Relaxed structures: F-43m GaAs(110) on R-3m KSmS2(10-14)

3 cells of GaAs(110) on 2 of KSmS2(10-14), with [1-10] along [1-210]; the film is strained by +3.0% and +2.6% in the plane and −1.2% along its normal. The learned potential PET-MAD placed the film on the substrate, for up to three pairs of terminations. DFT then relaxed up to 6 Å on each side of the interface, with the rest of the substrate held and the rest of the film rigid, and the same atoms of each slab alone.

The interface (36 As, 36 Ga, 14 K, 28 S and 14 Sm atoms), relaxed in r2SCAN+rVV10:
128
Lattice="4.1143 0 0 0 17.3967 0 0 0 56" pbc="T T F"
K 0.004 5.795 6.74
S 2.059 8.332 6.717
K 0.004 14.493 6.74
S 2.059 17.031 6.717
Sm 0 1.358 7.089
S 2.057 3.274 7.064
Sm 0 10.056 7.089
S 2.057 11.972 7.064
S 4.114 1.486 9.721
S 4.114 10.185 9.721
Sm 2.057 3.388 9.804
K 2.057 7.685 9.794
Sm 2.057 12.087 9.804
K 2.057 16.383 9.794
S 4.113 5.24 9.985
S 4.113 13.938 9.985
S 2.057 3.343 12.568
S 2.057 12.041 12.568
K 0 0.914 12.733
Sm 0 5.263 12.733
K 0 9.612 12.733
Sm 0 13.962 12.733
S 2.057 7.184 12.899
S 2.057 15.882 12.899
S 0 5.289 15.552
S 0 13.987 15.552
K 2.057 2.86 15.718
Sm 2.057 7.209 15.718
K 2.057 11.559 15.718
Sm 2.057 15.908 15.718
S 0 0.431 15.884
S 0 9.13 15.884
S 2.057 7.235 18.537
S 2.057 15.933 18.537
Sm 0 0.457 18.703
K 0 4.806 18.703
Sm 0 9.155 18.703
K 0 13.505 18.703
S 2.057 2.377 18.869
S 2.057 11.076 18.869
S 0 0.448 21.524
S 0.006 9.137 21.466
Sm 2.064 11.021 21.643
Sm 2.054 2.397 21.703
K 2.058 15.353 21.656
K 2.061 6.811 21.761
S 4.114 4.314 21.88
S 0.008 13 21.916
S 2.075 10.78 24.308
S 2.049 2.408 24.524
K 4.002 17.204 24.534
Sm 4.111 4.309 24.676
Sm 0.019 12.593 24.694
S 2.066 6.324 24.936
K 0.014 8.694 25.175
S 2.079 14.291 25.558
Ga 2.082 6.371 27.42
As 0.03 11.427 27.392
Ga 2.086 12.849 27.523
As 0.069 17.043 27.541
As 0.026 5.063 27.556
Ga 2.125 0.827 28.08
As 2.092 8.336 29.149
Ga 0.035 9.825 29.272
As 2.102 14.242 29.515
Ga 0.046 15.608 29.525
As 2.099 2.617 29.648
Ga 0.039 3.963 29.665
Ga 2.099 6.985 31.323
As 0.042 11.211 31.368
Ga 2.1 12.662 31.416
Ga 2.098 1.043 31.522
As 0.042 5.558 31.481
As 0.041 17.068 31.488
As 2.099 2.572 33.406
Ga 0.041 3.997 33.406
As 2.099 8.371 33.406
Ga 0.041 9.796 33.406
As 2.099 14.17 33.406
Ga 0.041 15.595 33.406
Ga 2.098 1.097 35.379
As 0.041 5.471 35.379
Ga 2.098 6.896 35.379
As 0.041 11.27 35.379
Ga 2.098 12.695 35.379
As 0.041 17.069 35.379
As 2.099 2.572 37.352
Ga 0.041 3.997 37.352
As 2.099 8.371 37.352
Ga 0.041 9.796 37.352
As 2.099 14.17 37.352
Ga 0.041 15.595 37.352
Ga 2.098 1.097 39.325
As 0.041 5.471 39.325
Ga 2.098 6.896 39.325
As 0.041 11.27 39.325
Ga 2.098 12.695 39.325
As 0.041 17.069 39.325
As 2.099 2.572 41.297
Ga 0.041 3.997 41.298
As 2.099 8.371 41.297
Ga 0.041 9.796 41.298
As 2.099 14.17 41.297
Ga 0.041 15.595 41.298
Ga 2.098 1.097 43.271
As 0.041 5.471 43.27
Ga 2.098 6.896 43.271
As 0.041 11.27 43.27
Ga 2.098 12.695 43.271
As 0.041 17.069 43.27
Ga 0.043 3.986 45.233
Ga 0.043 9.785 45.233
Ga 0.043 15.584 45.233
As 2.1 2.55 45.255
As 2.1 8.349 45.255
As 2.1 14.148 45.255
As 0.045 5.487 47.213
As 0.045 11.286 47.213
As 0.045 17.085 47.213
Ga 2.103 1.107 47.291
Ga 2.103 6.906 47.291
Ga 2.103 12.705 47.291
Ga 0.039 3.592 48.739
Ga 0.039 9.391 48.739
Ga 0.039 15.19 48.739
As 2.098 2.414 49.391
As 2.098 8.213 49.391
As 2.098 14.012 49.391

The strained slab of F-43m GaAs(110) alone (36 As and 36 Ga atoms), relaxed in r2SCAN+rVV10:
72
Lattice="4.1143 0 0 0 17.3967 0 0 0 35.84" pbc="T T F"
As 0.041 5.285 6.869
As 0.041 11.084 6.869
As 0.041 16.883 6.869
Ga 2.099 0.668 7.517
Ga 2.099 6.467 7.517
Ga 2.099 12.266 7.517
As 2.104 2.561 9.044
Ga 0.049 3.98 8.97
As 2.104 8.36 9.044
Ga 0.049 9.779 8.97
As 2.104 14.159 9.044
Ga 0.049 15.578 8.97
Ga 2.107 1.06 11.024
As 0.049 5.422 11.003
Ga 2.107 6.859 11.024
As 0.049 11.221 11.003
Ga 2.107 12.658 11.024
As 0.049 17.02 11.003
As 2.106 2.544 12.986
Ga 0.049 3.969 12.986
As 2.106 8.343 12.986
Ga 0.049 9.768 12.986
As 2.106 14.142 12.986
Ga 0.049 15.567 12.986
Ga 2.106 1.069 14.959
As 0.049 5.444 14.959
Ga 2.106 6.868 14.959
As 0.049 11.242 14.959
Ga 2.106 12.667 14.959
As 0.049 17.041 14.959
As 2.106 2.544 16.932
Ga 0.049 3.969 16.932
As 2.106 8.343 16.932
Ga 0.049 9.768 16.932
As 2.106 14.142 16.932
Ga 0.049 15.567 16.932
Ga 2.106 1.069 18.905
As 0.049 5.444 18.905
Ga 2.106 6.868 18.905
As 0.049 11.242 18.905
Ga 2.106 12.667 18.905
As 0.049 17.041 18.905
As 2.106 2.544 20.878
Ga 0.049 3.969 20.878
As 2.106 8.343 20.878
Ga 0.049 9.768 20.878
As 2.106 14.142 20.878
Ga 0.049 15.567 20.878
Ga 2.106 1.069 22.851
As 0.049 5.444 22.851
Ga 2.106 6.868 22.851
As 0.049 11.242 22.851
Ga 2.106 12.667 22.851
As 0.049 17.041 22.851
As 2.108 2.522 24.835
Ga 0.051 3.958 24.813
As 2.108 8.321 24.835
Ga 0.051 9.757 24.813
As 2.108 14.12 24.835
Ga 0.051 15.556 24.813
As 0.053 5.459 26.793
As 0.053 11.258 26.793
As 0.053 17.057 26.793
Ga 2.111 1.079 26.871
Ga 2.111 6.878 26.871
Ga 2.111 12.677 26.871
Ga 0.047 3.564 28.319
Ga 0.047 9.363 28.319
Ga 0.047 15.162 28.319
As 2.106 2.386 28.971
As 2.106 8.185 28.971
As 2.106 13.984 28.971
